Relaxed structures: P6/mmm LaCu2(0001) on I4/mmm Hf3Te2(001)

5 cells of LaCu2(0001) on 6 of Hf3Te2(001), with [1-100] along [010]; the film is strained by +3.1% and −0.8% in the plane and −1.6% along its normal. The learned potential PET-MAD placed the film on the substrate, for up to three pairs of terminations. DFT then relaxed up to 6 Å on each side of the interface, with the rest of the substrate held and the rest of the film rigid, and the same atoms of each slab alone.

The interface (30 Cu, 36 Hf, 15 La and 24 Te atoms), relaxed in r2SCAN+rVV10:
105
Lattice="-7.3601 0 0 -3.6801 -11.0402 0 0 0 40.32" pbc="T T F"
Te -9.195 -9.202 6.815
Te -5.515 -9.202 6.815
Te -9.195 -5.522 6.815
Te -5.515 -5.522 6.815
Te -5.515 -1.842 6.815
Te -1.835 -1.842 6.815
Hf -7.358 -7.362 8.137
Hf -3.678 -7.362 8.137
Hf -7.358 -3.682 8.137
Hf -3.678 -3.682 8.137
Hf -7.358 -0.002 8.137
Hf -3.678 -0.002 8.137
Hf -9.198 -9.202 9.821
Hf -5.518 -9.202 9.821
Hf -9.198 -5.522 9.821
Hf -5.518 -5.522 9.821
Hf -5.518 -1.842 9.821
Hf -1.838 -1.842 9.821
Hf -7.36 -7.36 11.521
Hf -3.68 -7.36 11.521
Hf -7.36 -3.68 11.521
Hf -3.68 -3.68 11.521
Hf -3.68 0 11.521
Hf 0 0 11.521
Te -9.2 -9.2 12.836
Te -5.52 -9.2 12.836
Te -5.52 -5.52 12.836
Te -1.84 -5.52 12.836
Te -5.52 -1.84 12.836
Te -1.84 -1.84 12.836
Te -7.36 -7.36 15.919
Te -3.68 -7.36 15.919
Te -7.36 -3.68 15.919
Te -3.68 -3.68 15.919
Te -3.68 0 15.919
Te 0 0 15.919
Hf -9.2 -9.2 17.233
Hf -5.52 -9.2 17.233
Hf -5.52 -5.52 17.233
Hf -1.84 -5.52 17.233
Hf -5.52 -1.84 17.233
Hf -1.84 -1.84 17.233
Hf -7.363 -7.36 18.93
Hf -3.677 -7.36 18.929
Hf -7.323 -3.675 18.943
Hf -3.718 -3.677 18.944
Hf -7.319 -0.003 18.945
Hf -3.721 -0.006 18.945
Hf -5.519 -9.204 20.536
Hf -1.842 -5.519 20.543
Hf -1.84 -1.839 20.532
Hf -9.201 -9.206 20.612
Hf -5.519 -5.515 20.603
Hf -5.52 -1.839 20.656
Te -7.356 -7.36 21.941
Te -3.685 -7.36 21.94
Te -7.298 -11.029 21.992
Te -3.743 -11.035 21.995
Te -7.416 -3.691 21.986
Te -3.623 -3.686 21.988
La -1.841 -1.884 24.338
La -5.512 -8.637 24.379
La -9.209 -6.192 24.411
La -9.198 -10.717 24.616
La -5.52 -4.125 24.604
Cu -7.959 -8.502 26.216
Cu -3.088 -8.503 26.212
Cu -6.77 -6.334 26.22
Cu -4.285 -6.333 26.217
Cu -6.75 -10.736 26.272
Cu -4.299 -10.733 26.267
Cu -7.979 -4.098 26.269
Cu -3.073 -4.099 26.27
Cu -6.78 -1.9 26.252
Cu -4.272 -1.898 26.253
La -9.221 -10.736 28.229
La -5.526 -8.508 28.183
La -9.224 -6.337 28.19
La -5.528 -4.107 28.23
La -1.855 -1.903 28.183
Cu -6.771 -10.734 30.061
Cu -4.295 -10.734 30.062
Cu -7.975 -8.526 30.062
Cu -3.091 -8.526 30.061
Cu -6.771 -6.318 30.061
Cu -4.295 -6.318 30.062
Cu -7.975 -4.11 30.062
Cu -3.091 -4.11 30.061
Cu -6.771 -1.902 30.061
Cu -4.295 -1.902 30.062
La -9.206 -10.732 31.955
La -5.526 -8.524 31.955
La -9.206 -6.316 31.955
La -5.526 -4.108 31.955
La -1.846 -1.899 31.955
Cu -6.764 -10.727 33.655
Cu -4.287 -10.728 33.657
Cu -7.967 -8.52 33.657
Cu -3.084 -8.519 33.655
Cu -6.764 -6.311 33.655
Cu -4.287 -6.311 33.657
Cu -7.967 -4.104 33.657
Cu -3.084 -4.103 33.655
Cu -6.764 -1.895 33.655
Cu -4.287 -1.895 33.657

The strained slab of P6/mmm LaCu2(0001) alone (30 Cu and 15 La atoms), relaxed in r2SCAN+rVV10:
45
Lattice="-7.3601 0 0 -3.6801 -11.0402 0 0 0 22.4" pbc="T T F"
La -9.216 -10.734 6.628
La -5.535 -8.525 6.626
La -9.216 -6.316 6.626
La -5.535 -4.107 6.628
La -1.856 -1.9 6.629
Cu -6.771 -10.736 8.277
Cu -4.3 -10.729 8.277
Cu -7.98 -8.521 8.274
Cu -3.091 -8.528 8.274
Cu -6.771 -6.32 8.274
Cu -4.3 -6.313 8.274
Cu -7.98 -4.105 8.276
Cu -3.091 -4.112 8.276
Cu -6.771 -1.904 8.278
Cu -4.3 -1.897 8.278
La -9.218 -10.733 10.227
La -5.538 -8.525 10.226
La -9.218 -6.319 10.225
La -5.538 -4.111 10.227
La -1.858 -1.902 10.228
Cu -6.773 -10.729 12.095
Cu -4.297 -10.729 12.095
Cu -7.977 -8.521 12.095
Cu -3.093 -8.521 12.095
Cu -6.773 -6.313 12.095
Cu -4.297 -6.313 12.095
Cu -7.977 -4.105 12.095
Cu -3.093 -4.105 12.095
Cu -6.773 -1.897 12.095
Cu -4.297 -1.897 12.095
La -9.209 -10.727 13.988
La -5.529 -8.519 13.988
La -9.209 -6.311 13.988
La -5.529 -4.103 13.988
La -1.849 -1.895 13.988
Cu -6.767 -10.722 15.688
Cu -4.289 -10.723 15.691
Cu -7.969 -8.515 15.691
Cu -3.086 -8.514 15.688
Cu -6.767 -6.306 15.688
Cu -4.289 -6.307 15.691
Cu -7.969 -4.099 15.691
Cu -3.086 -4.098 15.688
Cu -6.767 -1.89 15.688
Cu -4.289 -1.891 15.691

The interface (30 Cu, 36 Hf, 15 La and 24 Te atoms), relaxed in r2SCAN+rVV10:
105
Lattice="-7.3601 0 0 -3.6801 -11.0402 0 0 0 40.32" pbc="T T F"
Te -9.195 -9.202 7.012
Te -5.515 -9.202 7.012
Te -9.195 -5.522 7.012
Te -5.515 -5.522 7.012
Te -5.515 -1.842 7.012
Te -1.835 -1.842 7.012
Hf -7.358 -7.362 8.334
Hf -3.678 -7.362 8.334
Hf -7.358 -3.682 8.334
Hf -3.678 -3.682 8.334
Hf -7.358 -0.002 8.334
Hf -3.678 -0.002 8.334
Hf -9.198 -9.202 10.017
Hf -5.518 -9.202 10.017
Hf -9.198 -5.522 10.017
Hf -5.518 -5.522 10.017
Hf -5.518 -1.842 10.017
Hf -1.838 -1.842 10.017
Hf -7.36 -7.36 11.717
Hf -3.68 -7.36 11.717
Hf -7.36 -3.68 11.717
Hf -3.68 -3.68 11.717
Hf -3.68 0 11.717
Hf 0 0 11.717
Te -9.2 -9.2 13.032
Te -5.52 -9.2 13.032
Te -5.52 -5.52 13.032
Te -1.84 -5.52 13.032
Te -5.52 -1.84 13.032
Te -1.84 -1.84 13.032
Te -7.36 -7.36 16.115
Te -3.68 -7.36 16.115
Te -7.36 -3.68 16.115
Te -3.68 -3.68 16.115
Te -3.68 0 16.115
Te 0 0 16.115
Hf -9.2 -9.2 17.43
Hf -5.52 -9.2 17.43
Hf -5.52 -5.52 17.43
Hf -1.84 -5.52 17.43
Hf -5.52 -1.84 17.43
Hf -1.84 -1.84 17.43
Hf -7.367 -7.364 19.145
Hf -3.668 -7.363 19.102
Hf -7.371 -3.671 19.141
Hf -3.664 -3.673 19.112
Hf -7.356 -0.002 19.124
Hf -3.678 -0.006 19.137
Hf -9.181 -9.195 20.84
Hf -5.529 -9.2 20.807
Hf -9.182 -5.524 20.828
Hf -5.534 -5.515 20.787
Hf -5.516 -1.842 20.827
Hf -1.829 -1.838 20.843
Te -3.67 -10.994 22.142
Te -3.701 -7.346 22.072
Te -3.685 -3.721 22.104
Te -7.351 -7.357 22.215
Te -7.351 -3.662 22.204
Te -3.666 -0.032 22.189
Cu -9.432 -7.521 24.216
Cu -8.273 -5.332 24.197
Cu -2.077 -3.102 24.222
Cu -5.786 -0.922 24.233
Cu -8.315 -9.715 24.307
Cu -5.801 -9.718 24.274
Cu -5.787 -5.32 24.334
Cu -0.96 -0.907 24.432
Cu -4.63 -7.528 24.54
Cu -4.627 -3.102 24.498
La -3.361 -9.731 26.158
La -7.118 -7.531 26.151
La -3.322 -5.315 26.163
La -7.098 -3.098 26.153
La -3.397 -0.911 26.153
Cu -4.634 -7.518 28.034
Cu -8.305 -9.737 28.111
Cu -5.819 -9.734 28.092
Cu -9.498 -7.531 28.116
Cu -8.297 -5.313 28.133
Cu -5.815 -5.32 28.078
Cu -4.633 -3.107 28.055
Cu -2.139 -3.112 28.113
Cu -5.82 -0.906 28.102
Cu -0.951 -0.892 28.079
La -3.38 -9.734 29.958
La -7.061 -7.526 29.958
La -3.38 -5.318 29.958
La -7.061 -3.11 29.958
La -3.38 -0.902 29.958
Cu -8.285 -9.729 31.883
Cu -5.817 -9.729 31.884
Cu -9.497 -7.521 31.884
Cu -4.605 -7.521 31.883
Cu -8.285 -5.313 31.883
Cu -5.817 -5.313 31.884
Cu -4.605 -3.105 31.883
Cu -2.137 -3.105 31.884
Cu -5.817 -0.897 31.884
Cu -0.925 -0.897 31.883
La -3.371 -9.73 33.488
La -7.051 -7.522 33.488
La -3.371 -5.314 33.488
La -7.051 -3.106 33.488
La -3.371 -0.898 33.488

The strained slab of P6/mmm LaCu2(0001) alone (30 Cu and 15 La atoms), relaxed in r2SCAN+rVV10:
45
Lattice="-7.3601 0 0 -3.6801 -11.0402 0 0 0 22.4" pbc="T T F"
Cu -8.272 -9.718 6.702
Cu -5.796 -9.718 6.705
Cu -9.475 -7.51 6.701
Cu -4.591 -7.51 6.704
Cu -8.272 -5.301 6.703
Cu -5.795 -5.303 6.704
Cu -4.592 -3.094 6.704
Cu -2.116 -3.094 6.702
Cu -5.796 -0.887 6.699
Cu -0.913 -0.885 6.708
La -3.352 -9.722 8.421
La -7.034 -7.515 8.421
La -3.352 -5.308 8.421
La -7.035 -3.098 8.421
La -3.357 -0.891 8.421
Cu -8.271 -9.721 10.32
Cu -5.793 -9.721 10.316
Cu -9.473 -7.513 10.319
Cu -4.59 -7.513 10.321
Cu -8.271 -5.305 10.321
Cu -5.793 -5.305 10.317
Cu -4.591 -3.097 10.319
Cu -2.114 -3.098 10.318
Cu -5.794 -0.889 10.319
Cu -0.911 -0.889 10.317
La -3.355 -9.726 12.171
La -7.035 -7.518 12.171
La -3.355 -5.31 12.171
La -7.035 -3.102 12.171
La -3.355 -0.894 12.171
Cu -8.259 -9.722 14.096
Cu -5.791 -9.722 14.097
Cu -9.471 -7.513 14.097
Cu -4.579 -7.514 14.096
Cu -8.259 -5.306 14.096
Cu -5.791 -5.306 14.097
Cu -4.579 -3.098 14.096
Cu -2.111 -3.097 14.097
Cu -5.791 -0.889 14.097
Cu -0.899 -0.89 14.096
La -3.346 -9.722 15.701
La -7.026 -7.514 15.701
La -3.346 -5.306 15.701
La -7.026 -3.098 15.701
La -3.346 -0.89 15.701
